Relaxed structures from a DFT study of an O vacancy holding one H in amorphous InGaZnO4 of low density (4.75 g/cm³)

They can include metastable forms and reference structures, such as a clean host or a free molecule. Learned potentials proposed many of the starting structures, and made any amorphous part.

A periodic cell (Ga24HIn24O95Zn24, charge +1), relaxed in HSE06:
168
Lattice="13.7055 0 0 0 13.7055 0 0 0 13.7055" pbc="T T T"
Zn 12.027 11.558 0.045
O 2.32 12.953 0.011
In 6.844 1.605 0.115
O 7.58 8.189 0.284
O 13.012 0.845 0.425
Ga 3.229 8.211 0.389
Ga 7.537 6.343 0.624
O 4.958 7.817 0.714
Zn 0.598 10.152 0.712
In 3.78 11.459 0.749
Ga 10.352 7.574 0.762
O 10.28 11.801 0.804
Zn 3.385 2.082 0.864
O 11.832 6.411 0.942
O 8.506 0.75 0.961
In 10.554 4.547 1.103
In 0.136 6.8 1.122
O 5.675 10.576 1.053
O 2.47 9.816 1.172
O 5.269 2.235 1.322
O 9.262 6.174 1.27
O 2.207 6.99 1.265
In 0.972 13.682 1.385
O 13.494 11.866 1.466
Ga 6.406 8.965 1.575
Zn 12.287 1.893 1.805
Zn 5.275 6.356 1.976
O 10.682 8.853 1.971
O 2.051 1.67 2.078
O 8.957 3.369 2.068
O 12.112 3.733 2.088
O 13.616 8.738 2.119
H 5.478 2.553 2.222
Zn 7.333 4.458 2.278
In 9.733 10.658 2.357
Ga 9.155 1.579 2.548
O 7.837 9.855 2.539
O 3.819 12.298 2.669
O 10.858 1.025 2.868
O 3.944 5.296 2.865
O 0.652 5.711 2.882
Ga 2.413 6.261 3.008
Zn 1.72 9.065 2.993
O 6.083 7.802 3.065
Ga 12.078 8.787 3.215
O 1.17 13.298 3.524
In 13.276 11.782 3.556
O 13.293 1.869 3.694
O 6.317 3.627 3.666
In 13.389 4.082 3.684
O 11.603 10.562 3.696
Ga 2.472 11.997 3.872
O 2.66 7.79 3.997
O 1.27 10.647 3.984
In 1.684 1.572 4.122
Zn 5.055 12.734 4.146
O 8.362 1.153 4.179
O 9.064 11.538 4.185
Ga 7.569 10.33 4.263
Zn 4.909 4.741 4.417
Ga 11.852 0.987 4.46
O 1.473 3.569 4.67
O 11.954 7.895 4.724
O 6.506 11.716 4.834
O 5.718 0.759 4.869
Ga 6.01 7.847 4.879
O 12.223 12.959 4.88
In 7.173 2.588 5.187
O 12.167 4.835 5.17
Zn 10.749 11.723 5.156
In 7.959 13.139 5.286
O 3.38 12.447 5.359
O 7.352 9.019 5.486
O 5.829 6.149 5.58
O 4.745 8.794 5.814
In 12.928 6.673 5.917
O 2.879 1.711 5.981
O 11.312 1.797 5.998
In 10.663 3.787 6.031
O 3.939 4.377 6.085
In 2.793 8.247 6.104
O 1.231 6.872 6.222
Ga 4.649 1.121 6.288
Ga 2.337 3.54 6.286
O 8.659 3.432 6.372
O 9.769 12.672 6.547
Zn 6.058 9.876 6.822
O 5.959 2.391 6.994
Ga 4.732 5.788 7.009
Ga 3.093 11.574 6.956
O 2.095 9.968 7.085
O 7.259 13.369 7.333
Zn 10.75 0.502 7.366
O 4.756 11.131 7.504
O 3.483 6.888 7.746
O 4.487 0.063 7.753
O 1.402 4.06 7.753
O 10.597 4.802 7.829
O 13.028 6.431 7.985
Zn 8.721 11.984 8.009
Zn 7.53 1.358 8.158
In 1.443 6.131 8.171
O 7.197 10.78 8.193
O 1.964 12.415 8.19
Ga 5.865 12.385 8.183
O 9.438 1.533 8.44
Zn 9.255 3.561 8.428
Ga 5.403 3.183 8.605
O 5.346 5.008 8.588
In 2.707 0.646 8.69
O 0.771 1.304 8.846
Zn 0.233 3.094 8.991
Ga 11.811 5.536 8.991
In 1.523 10.49 9.07
O 11.592 13.508 9.095
O 3.853 2.439 9.24
O 6.782 2.435 9.646
Zn 13.576 13.475 9.571
O 12.588 4.096 9.879
O 9.177 11.734 9.858
Zn 7.817 10.232 9.972
O 3.354 10.588 10.009
O 13.386 11.465 9.968
O 5.919 12.714 10.018
Zn 10.247 0.946 10.116
In 4.155 5.891 10.132
O 2.124 6.118 10.126
In 11.181 11.745 10.187
O 9.371 3.617 10.342
O 0.731 8.922 10.251
O 11.275 6.659 10.375
O 8.633 8.482 10.438
O 11.425 9.701 10.613
O 3.165 0.168 10.755
O 5.265 7.458 10.818
Zn 4.121 12.186 10.784
Ga 10.354 8.219 10.871
Ga 8.049 2.632 11.04
Ga 13.208 9.917 11.123
Zn 11.18 3.506 11.162
In 4.345 9.325 11.241
O 8.517 0.802 11.309
In 4.249 2.147 11.269
Ga 6.924 13.491 11.289
O 4.656 4.228 11.389
Zn 1.433 7.434 11.395
O 6.468 9.829 11.425
O 0.347 0.198 11.55
O 11.31 1.643 11.559
In 7.145 7.886 11.79
Ga 2.046 0.319 12.219
O 5.733 0.93 12.208
Zn 6.237 4.656 12.207
O 11.285 12.748 12.226
In 11.966 6.212 12.344
O 2.872 8.367 12.336
Ga 12.485 0.577 12.385
O 7.449 5.995 12.504
O 4.399 11.264 12.482
O 7.409 3.182 12.661
O 0.152 6.832 12.719
O 10.547 7.807 12.675
O 7.535 12.434 12.669
O 2.816 1.945 12.77
O 11.129 4.425 12.83
O 13.191 10.28 12.895
Zn 6.337 10.975 13.003
In 9.379 13.122 13.21

A periodic cell (Ga24HIn24O95Zn24, charge +1), relaxed in r2SCAN:
168
Lattice="13.7055 0 0 0 13.7055 0 0 0 13.7055" pbc="T T T"
Zn 1.069 11.118 0.05
In 6.978 1.583 0.131
O 13.089 1.069 0.256
O 7.137 7.95 0.279
Ga 3.013 8.34 0.432
O 10.286 11.565 0.638
Ga 7.339 6.11 0.669
Ga 10.292 7.445 0.791
O 8.533 0.464 0.915
Zn 3.704 2.151 0.885
O 11.736 6.25 0.883
In 10.245 4.394 1.025
In 4.174 11.05 0.969
O 5.502 2.643 1.054
In 13.701 6.859 1.057
O 2.228 9.97 1.063
O 6.271 10.756 1.112
O 2.137 6.968 1.229
In 0.989 0.194 1.329
O 9.111 6.125 1.282
O 13.431 12.082 1.328
O 4.5 8.839 1.428
Zn 12.159 1.937 1.622
Ga 6.53 8.96 1.679
O 8.657 3.098 1.794
Zn 6.735 4.059 1.917
O 2.283 1.708 2.023
O 10.612 8.72 2.013
O 11.717 3.651 2.251
H 4.271 5.518 2.26
O 13.417 8.553 2.26
In 9.735 10.604 2.296
Ga 9.126 1.43 2.457
O 10.856 0.888 2.716
O 8.013 9.524 2.727
O 0.509 5.666 2.802
Zn 1.397 9.247 2.763
O 3.921 11.968 2.795
Ga 2.18 6.318 2.992
O 3.768 5.368 3.073
O 6.083 7.749 3.18
Ga 11.938 8.713 3.334
O 13.342 1.826 3.448
Zn 4.282 8.461 3.351
In 13.215 11.822 3.375
O 1.237 13.333 3.42
In 13.283 4.018 3.606
O 11.538 10.569 3.633
O 6.332 3.786 3.775
O 2.489 7.955 3.843
Ga 2.421 11.977 3.861
In 1.769 1.608 4.04
O 1.158 10.681 3.993
O 9.002 11.612 4.077
O 8.411 1.162 4.166
Ga 11.882 0.987 4.282
Ga 7.704 10.256 4.347
Zn 5.055 12.539 4.279
Zn 4.993 4.831 4.536
O 1.383 3.561 4.66
O 12.24 12.974 4.784
O 5.819 0.545 4.89
O 11.817 7.997 4.947
Ga 6.26 7.743 5.01
O 6.506 11.501 5.011
Zn 10.722 11.784 5.044
In 7.27 2.664 5.141
O 12.204 4.87 5.141
O 4.68 8.838 5.344
In 7.865 13.163 5.269
O 3.318 12.462 5.361
O 7.451 8.982 5.654
O 11.382 1.787 5.846
O 5.92 6.162 5.809
O 2.994 1.781 5.857
In 12.93 6.688 5.937
In 10.731 3.773 5.984
O 3.842 4.562 6.07
O 1.276 6.827 6.118
In 2.754 8.306 6.082
Ga 4.707 1.093 6.24
Ga 2.328 3.564 6.235
O 8.719 3.479 6.378
O 9.746 12.669 6.459
Zn 6.062 10.041 6.639
O 5.947 2.412 6.911
Ga 3.063 11.629 6.974
Ga 4.682 5.832 7.138
O 2.083 10 7.069
Zn 10.828 0.464 7.212
O 7.255 13.352 7.359
O 4.714 11.071 7.494
O 4.479 0.008 7.695
O 3.481 7.074 7.704
O 1.457 4.055 7.757
O 10.721 4.791 7.79
Zn 8.743 11.961 7.941
O 13.12 6.458 8.013
Zn 7.638 1.331 8.12
In 1.519 6.138 8.154
O 7.184 10.789 8.163
Ga 5.858 12.334 8.201
O 9.549 1.519 8.296
Zn 9.317 3.57 8.345
O 1.959 12.411 8.261
Ga 5.433 3.122 8.584
O 5.232 4.947 8.663
In 2.78 0.627 8.761
O 0.834 1.297 8.802
O 11.677 13.423 8.934
Zn 0.291 3.075 8.996
Ga 11.897 5.518 8.991
In 1.583 10.443 9.1
O 3.931 2.373 9.325
Zn 13.652 13.403 9.443
O 6.867 2.415 9.553
O 9.248 11.629 9.748
O 12.676 4.09 9.898
Zn 7.855 10.165 9.911
O 13.426 11.37 9.897
Zn 10.335 0.866 9.951
O 5.884 12.649 10.024
O 2.173 6.04 10.14
O 3.384 10.542 10.109
In 11.249 11.684 10.102
O 9.451 3.609 10.23
O 0.805 8.823 10.239
In 4.175 5.684 10.382
O 11.292 6.604 10.376
O 8.667 8.411 10.36
O 11.451 9.637 10.648
O 3.242 0.067 10.798
O 5.299 7.324 10.835
Ga 8.163 2.574 10.932
Ga 10.369 8.161 10.877
Zn 4.191 12.091 10.956
O 8.614 0.727 11.099
Zn 11.218 3.441 11.091
Ga 13.244 9.821 11.069
In 4.411 9.196 11.235
Ga 7.032 13.421 11.189
O 0.389 0.118 11.433
O 11.387 1.571 11.38
In 4.361 2.006 11.362
Zn 1.435 7.336 11.407
O 6.525 9.701 11.364
O 4.739 4.08 11.594
In 7.213 7.722 11.723
Ga 2.048 0.267 12.199
O 5.885 0.805 12.2
O 11.378 12.684 12.163
Ga 12.537 0.534 12.279
Zn 6.348 4.457 12.44
In 11.875 6.078 12.357
O 2.982 8.155 12.363
O 7.729 12.227 12.387
O 7.56 5.867 12.477
O 7.658 3.06 12.587
O 4.491 11.055 12.616
O 0.069 6.816 12.664
O 10.445 7.725 12.687
O 11.071 4.248 12.819
O 13.358 10.302 12.81
O 2.892 1.798 12.85
Zn 6.531 10.855 12.927
In 9.462 13.007 13.103
O 2.122 12.784 13.636
Zn 12.049 11.387 13.682

A periodic cell (Ga24HIn24O95Zn24, charge +1), relaxed in HSE06:
168
Lattice="13.7055 0 0 0 13.7055 0 0 0 13.7055" pbc="T T T"
In 6.941 1.539 0.095
Zn 1.077 11.123 0.059
O 13.061 1.058 0.277
O 7.141 7.947 0.27
Ga 3.029 8.342 0.424
Ga 7.354 6.114 0.65
O 10.283 11.526 0.68
Ga 10.319 7.448 0.801
O 8.514 0.488 0.921
Zn 3.677 2.159 0.861
O 11.757 6.259 0.892
O 5.496 2.613 1.03
In 10.272 4.41 1.039
In 4.205 11.015 0.98
In 0.017 6.833 1.063
O 2.243 9.967 1.055
O 6.287 10.735 1.099
O 2.151 6.977 1.219
In 0.969 0.195 1.328
O 9.127 6.129 1.251
O 4.508 8.832 1.435
O 13.428 12.079 1.352
Zn 12.154 1.948 1.65
Ga 6.553 8.949 1.678
O 8.7 3.122 1.817
Zn 6.764 4.026 1.916
O 2.266 1.701 2.011
O 10.619 8.692 2.059
H 4.307 5.512 2.232
O 11.743 3.678 2.251
O 13.428 8.497 2.297
In 9.761 10.571 2.343
Ga 9.111 1.45 2.475
O 10.839 0.915 2.739
O 8.018 9.533 2.734
O 0.561 5.611 2.755
Zn 1.403 9.229 2.759
O 3.918 11.959 2.775
O 3.801 5.369 3.04
Ga 2.209 6.306 2.964
O 6.104 7.753 3.185
Zn 4.298 8.439 3.358
Ga 11.954 8.694 3.366
In 13.218 11.822 3.389
O 1.238 13.342 3.414
O 13.334 1.837 3.46
In 13.287 4.033 3.617
O 11.562 10.555 3.653
O 6.347 3.765 3.776
O 2.502 7.93 3.838
Ga 2.419 11.983 3.837
In 1.762 1.617 4.019
O 1.161 10.687 3.962
O 9.017 11.591 4.1
O 8.388 1.169 4.183
Ga 11.881 0.996 4.293
Zn 5.052 12.497 4.279
Ga 7.72 10.24 4.364
Zn 5.004 4.818 4.518
O 1.371 3.548 4.661
O 12.236 12.978 4.774
O 5.815 0.491 4.884
Ga 6.276 7.727 5.012
O 11.82 7.999 4.986
O 6.524 11.484 5.011
Zn 10.728 11.785 5.066
In 7.31 2.708 5.162
O 12.22 4.886 5.152
O 3.311 12.419 5.345
In 7.843 13.165 5.273
O 4.687 8.806 5.353
O 7.461 8.963 5.659
O 3.007 1.782 5.808
O 5.932 6.146 5.801
O 11.39 1.805 5.851
In 10.761 3.789 6.008
O 3.832 4.574 6.038
In 12.918 6.699 5.983
O 1.255 6.858 6.139
In 2.755 8.296 6.082
Ga 4.712 1.087 6.211
Ga 2.337 3.555 6.217
O 8.749 3.54 6.361
O 9.732 12.683 6.463
Zn 6.066 10.025 6.646
O 5.93 2.426 6.86
Ga 3.059 11.606 6.962
Ga 4.682 5.824 7.115
O 2.09 9.979 7.08
Zn 10.814 0.479 7.216
O 7.252 13.351 7.371
O 4.716 11.075 7.479
O 4.474 0.017 7.675
O 1.478 4.055 7.742
O 3.482 7.061 7.675
O 10.738 4.817 7.797
Zn 8.737 11.941 7.939
O 13.14 6.445 8.04
In 1.536 6.13 8.145
Zn 7.672 1.3 8.167
O 7.176 10.779 8.163
Ga 5.847 12.334 8.198
O 9.569 1.571 8.281
O 1.973 12.391 8.25
Zn 9.308 3.624 8.352
Ga 5.425 3.116 8.542
O 5.202 4.935 8.643
In 2.784 0.602 8.755
O 0.852 1.289 8.786
Zn 0.313 3.076 8.985
Ga 11.912 5.515 9.015
O 11.65 13.427 8.962
In 1.586 10.445 9.101
O 3.947 2.346 9.31
Zn 13.623 13.43 9.449
O 6.883 2.479 9.492
O 9.263 11.588 9.736
O 12.673 4.066 9.894
Zn 7.864 10.127 9.893
O 13.416 11.382 9.894
Zn 10.314 0.891 9.955
O 5.867 12.639 10.021
O 2.2 6.056 10.121
O 3.377 10.542 10.12
In 11.243 11.687 10.117
O 9.439 3.635 10.241
O 0.812 8.85 10.256
In 4.193 5.685 10.373
O 11.312 6.605 10.397
O 8.676 8.384 10.381
O 11.455 9.642 10.65
O 3.202 0.068 10.795
O 5.293 7.341 10.791
Ga 8.132 2.611 10.911
Ga 10.382 8.16 10.892
O 8.544 0.761 10.982
Zn 4.169 12.1 10.972
Zn 11.203 3.45 11.111
Ga 13.244 9.843 11.068
In 4.416 9.203 11.223
Ga 7.009 13.44 11.168
In 4.324 2.029 11.347
O 0.334 0.177 11.427
O 11.322 1.579 11.424
Zn 1.451 7.338 11.404
O 6.527 9.689 11.365
O 4.714 4.09 11.596
In 7.192 7.704 11.703
Ga 1.998 0.303 12.178
O 5.842 0.813 12.165
O 11.333 12.695 12.201
Ga 12.491 0.553 12.3
In 11.896 6.094 12.373
O 3.013 8.155 12.36
O 7.707 12.291 12.411
Zn 6.293 4.427 12.543
O 7.5 5.86 12.461
O 7.613 3.03 12.577
O 4.492 11.056 12.63
O 0.094 6.795 12.677
O 10.491 7.748 12.704
O 2.86 1.826 12.82
O 11.085 4.28 12.833
O 13.358 10.332 12.803
Zn 6.535 10.864 12.91
In 9.445 12.958 13.185
O 2.063 12.825 13.606
Zn 12.053 11.398 13.703
